Relaxed point defects in SrZnCuGaS4 (P31)

Each is one defect in a periodic cell, named by the atoms that it adds and removes. Nearby atoms may have rearranged, and its site needn't be the most stable one. Unless it was free, the lattice is the bulk crystal's, which may come from another functional.

P in place of one S atom (Cu9Ga9PS35Sr9Zn9, charge +1), relaxed in r2SCAN:
72
Lattice="9.3674 5.4083 0 0 10.8165 0 0 0 15.1284" pbc="T T T"
Sr 4.809 8.411 0.099
S 4.487 13.051 0.521
S 1.619 8.305 0.772
S 7.873 8.311 0.764
Cu 5.899 5.566 1.292
Cu 2.447 10.335 1.276
Cu 8.723 10.397 1.295
S 1.445 1.184 2.505
S 7.678 4.713 2.486
S 1.375 4.765 2.51
Zn 2.241 6.918 2.532
Zn 8.525 6.899 2.518
S 7.639 11.967 2.561
Zn 5.337 12.241 2.558
S 4.531 6.575 2.664
S 4.433 10.116 2.663
Ga 2.229 3.013 3.679
Ga 8.453 13.791 3.727
Ga 5.331 8.414 3.822
S 4.436 2.8 4.172
S 7.544 8.135 4.234
S 1.283 8.149 4.256
Sr 6.012 5.363 5.042
Sr 9.055 10.749 5.053
Sr 2.755 10.768 5.107
S 1.315 2.669 5.765
S 7.551 13.522 5.816
S 4.427 8.073 5.883
Cu 8.464 7.811 6.331
Cu 5.304 13.253 6.297
Cu 2.193 7.817 6.362
Zn 2.232 3.923 7.507
S 4.529 4.352 7.506
S 1.366 6.063 7.57
S 7.641 6.097 7.589
Zn 5.348 9.359 7.585
S 7.651 9.667 7.577
S 4.51 11.523 7.604
Zn 8.539 14.777 7.55
S 1.497 9.65 7.728
Ga 5.646 5.929 8.735
Ga 8.771 11.254 8.74
Ga 2.586 11.302 8.847
S 1.631 2.471 9.236
S 4.761 7.937 9.339
S 7.995 13.322 9.262
Sr 5.049 13.466 9.853
Sr 1.76 7.796 10.146
Sr 8.013 7.895 10.091
S 0.162 5.21 10.821
S 6.435 5.255 10.814
S 3.362 10.765 11.089
Cu 1.567 3.479 11.276
Cu 7.869 14.317 11.355
Cu 4.579 8.849 11.48
S 3.467 3.503 12.441
S 6.611 12.62 12.415
Zn 4.872 5.335 12.548
Zn 7.973 10.764 12.532
S 0.277 1.877 12.638
S 6.547 8.947 12.637
S 3.425 7.173 12.696
S 0.353 9.044 12.696
Ga 4.431 12.249 12.786
Zn 1.696 10.927 12.938
Ga 1.459 7.366 13.824
Ga 7.712 7.352 13.818
S 6.432 5.495 14.289
S 0.09 5.627 14.311
P 3.655 11.269 14.681
Sr 1.665 3.086 15.067
Sr 7.757 13.655 15.107

P in place of one S atom (Cu9Ga9PS35Sr9Zn9, atomic moments summing to 0.6 μB), relaxed in r2SCAN:
72
Lattice="9.3674 5.4083 0 0 10.8165 0 0 0 15.1284" pbc="T T T"
Sr 4.798 8.384 0.013
Sr 7.924 13.831 0.026
S 1.711 8.358 0.735
S 7.845 8.42 0.727
S 4.776 2.943 0.763
Cu 2.452 10.522 1.231
Cu 5.642 5.006 1.311
Cu 8.786 10.444 1.316
P 1.408 1.155 2.475
S 1.401 4.764 2.547
Zn 2.276 6.93 2.522
Zn 8.532 7.008 2.462
S 4.528 10.184 2.539
S 7.697 12.029 2.542
Zn 5.401 12.348 2.544
S 7.626 4.797 2.559
S 4.569 6.605 2.551
Ga 2.221 2.944 3.713
Ga 5.359 8.439 3.722
Ga 8.468 13.857 3.726
S 4.439 2.782 4.245
S 1.304 8.181 4.223
S 7.548 8.175 4.227
Sr 5.927 5.366 5.063
Sr 2.86 10.76 5.082
Sr 9.062 10.757 5.052
S 1.307 2.667 5.815
S 4.423 8.09 5.798
S 7.559 13.483 5.803
Cu 2.195 7.793 6.327
Cu 8.452 7.795 6.332
Cu 5.329 13.206 6.337
Zn 2.231 3.914 7.556
S 4.538 4.234 7.604
S 1.363 6.064 7.579
S 7.611 6.061 7.581
Zn 5.349 9.322 7.56
S 1.413 9.647 7.595
S 7.658 9.642 7.595
S 4.496 11.475 7.594
Zn 8.471 14.726 7.557
Ga 5.648 5.829 8.77
Ga 2.52 11.243 8.767
Ga 8.765 11.239 8.766
S 1.646 2.455 9.283
S 4.765 7.856 9.273
S 7.885 13.265 9.28
Sr 1.765 7.858 10.086
Sr 8.014 7.858 10.095
Sr 4.887 13.265 10.104
S 0.166 5.208 10.849
S 3.284 10.616 10.849
S 6.416 5.207 10.851
Cu 1.521 3.415 11.383
Cu 4.637 8.819 11.372
Cu 7.77 14.228 11.378
S 0.306 1.814 12.641
S 3.447 3.566 12.616
Zn 4.885 5.392 12.6
S 3.422 7.203 12.602
S 0.321 8.982 12.61
S 6.563 8.974 12.588
Zn 1.748 10.803 12.595
Zn 7.989 10.794 12.595
S 6.545 12.627 12.633
Ga 1.499 7.389 13.786
Ga 7.728 7.399 13.801
Ga 4.621 12.804 13.819
S 0.159 5.646 14.328
S 6.418 5.623 14.336
S 3.335 10.979 14.299
Sr 1.656 3.09 15.091

P in place of one S atom (Cu21Ga21PS83Sr21Zn21, charge -1), relaxed in r2SCAN:
168
Lattice="0 0 15.1284 15.6123 -5.4083 0 12.4899 10.8165 0" pbc="T T T"
Sr 7.917 2.989 0.009
Sr 14.175 2.988 0.01
Sr 20.415 2.992 0.013
Sr 17.307 8.397 0.016
S 7.915 -2.466 0.758
S 14.094 -2.448 0.773
S 4.787 2.937 0.759
S 11.022 2.942 0.762
S 17.282 2.948 0.756
S 23.51 2.941 0.766
S 14.161 8.35 0.751
Cu 2.543 -0.377 1.262
Cu 8.785 -0.391 1.286
Cu 14.995 -0.4 1.293
Cu 21.258 -0.398 1.291
Cu 11.894 5.015 1.29
Cu 18.145 5.024 1.287
Cu 24.381 5.018 1.298
Zn 14.757 -3.857 2.491
S 17.002 -0.632 2.539
S 1.439 1.189 2.517
S 7.689 1.187 2.534
S 13.927 1.196 2.541
S 20.177 1.191 2.536
Zn 5.392 1.521 2.511
Zn 11.631 1.525 2.517
Zn 17.88 1.522 2.512
S 7.647 4.771 2.546
S 13.89 4.772 2.545
S 20.139 4.773 2.547
S 10.814 6.609 2.524
S 17.056 6.594 2.543
Zn 8.523 6.933 2.511
Zn 14.762 6.938 2.507
Zn 21.021 6.937 2.514
S 4.519 -0.641 2.557
S 10.767 -0.639 2.554
S 26.381 4.781 2.552
S 23.304 6.595 2.557
Ga 11.603 -2.394 3.725
Ga 17.836 -2.396 3.693
Ga 8.468 3.011 3.717
Ga 14.714 3.014 3.722
Ga 20.964 3.012 3.718
Ga 11.597 8.427 3.713
Ga 17.841 8.419 3.723
S 13.796 -2.654 4.248
S 4.422 2.762 4.226
S 10.666 2.768 4.232
S 16.914 2.766 4.226
S 23.161 2.759 4.23
S 13.795 8.17 4.231
S 20.04 8.163 4.233
Sr 9.053 -0.058 5.057
Sr 15.296 -0.059 5.06
Sr 21.537 -0.055 5.054
Sr 2.795 -0.042 5.057
Sr 12.171 5.361 5.051
Sr 18.415 5.354 5.056
Sr 24.666 5.361 5.065
S 10.675 -2.74 5.805
S 16.918 -2.741 5.782
S 7.546 2.66 5.795
S 13.789 2.672 5.799
S 20.036 2.666 5.795
S 10.672 8.069 5.794
S 16.919 8.066 5.801
Cu 14.695 -3.034 6.344
Cu 5.316 2.37 6.328
Cu 11.561 2.381 6.333
Cu 17.807 2.376 6.328
Cu 24.057 2.372 6.33
Cu 14.688 7.801 6.336
Cu 20.94 7.783 6.335
Zn 17.85 -1.512 7.548
S 13.854 -4.77 7.577
Zn 5.346 -1.504 7.557
Zn 11.609 -1.508 7.562
S 7.658 -1.183 7.587
S 13.911 -1.175 7.592
S 20.163 -1.169 7.575
S 4.485 0.64 7.563
S 10.737 0.644 7.573
S 16.985 0.642 7.562
Zn 8.476 3.892 7.554
Zn 14.713 3.915 7.553
Zn 20.964 3.899 7.555
S 10.785 4.231 7.591
S 17.026 4.228 7.585
S 23.27 4.226 7.58
S 7.624 6.048 7.569
S 20.104 6.048 7.571
S 13.857 6.063 7.569
Zn 11.593 9.306 7.558
S 13.899 9.649 7.591
Ga 2.519 0.43 8.78
Ga 8.768 0.412 8.761
Ga 15.017 0.424 8.762
Ga 21.272 0.413 8.763
Ga 11.899 5.823 8.768
Ga 18.139 5.816 8.764
Ga 24.377 5.822 8.766
S 10.997 -2.969 9.267
S 17.302 -2.931 9.281
S 7.881 2.438 9.264
S 20.379 2.439 9.268
S 14.119 2.455 9.259
S 11.004 7.845 9.269
S 17.261 7.842 9.266
Sr 14.265 -2.98 10.146
Sr 4.871 2.444 10.1
Sr 11.137 2.447 10.102
Sr 17.384 2.444 10.095
Sr 23.628 2.452 10.103
Sr 14.265 7.877 10.109
Sr 20.509 7.853 10.098
S 3.299 -0.231 10.84
S 9.535 -0.213 10.835
S 15.788 -0.157 10.837
S 6.429 5.205 10.84
S 12.655 5.199 10.846
S 18.908 5.192 10.842
S 25.117 5.162 10.835
Cu 10.911 -1.992 11.367
Cu 7.773 3.401 11.368
Cu 14.023 3.409 11.368
Cu 20.267 3.401 11.374
Cu 10.911 8.808 11.377
Cu 17.159 8.809 11.369
Cu 17.048 -1.996 11.464
P 15.941 -3.623 12.566
S 6.58 -1.86 12.615
S 19.081 -1.853 12.6
S 12.781 -1.826 12.643
Zn 1.729 0.013 12.615
Zn 8.011 -0.033 12.601
Zn 14.236 -0.045 12.59
Zn 20.507 -0.047 12.604
S 6.573 1.802 12.628
S 12.805 1.821 12.632
S 19.058 1.797 12.638
S 9.684 3.562 12.616
S 15.94 3.554 12.613
S 22.174 3.556 12.626
Zn 11.121 5.383 12.605
Zn 17.37 5.376 12.599
Zn 23.617 5.376 12.613
S 9.685 7.22 12.642
S 15.943 7.208 12.635
S 22.173 7.212 12.612
S 12.832 8.918 12.615
Ga 14.067 -3.465 13.774
Ga 4.628 1.963 13.807
Ga 10.871 1.974 13.804
Ga 17.115 1.961 13.807
Ga 23.36 1.971 13.815
Ga 13.994 7.35 13.805
Ga 20.254 7.372 13.806
S 3.392 0.135 14.299
S 9.563 0.191 14.314
S 15.771 0.216 14.326
S 22.054 0.186 14.323
S 12.684 5.568 14.317
S 18.933 5.593 14.311
S 25.133 5.621 14.336
Sr 11.088 -2.433 15.123
Sr 17.242 -2.435 15.072
Sr 11.058 8.46 15.124
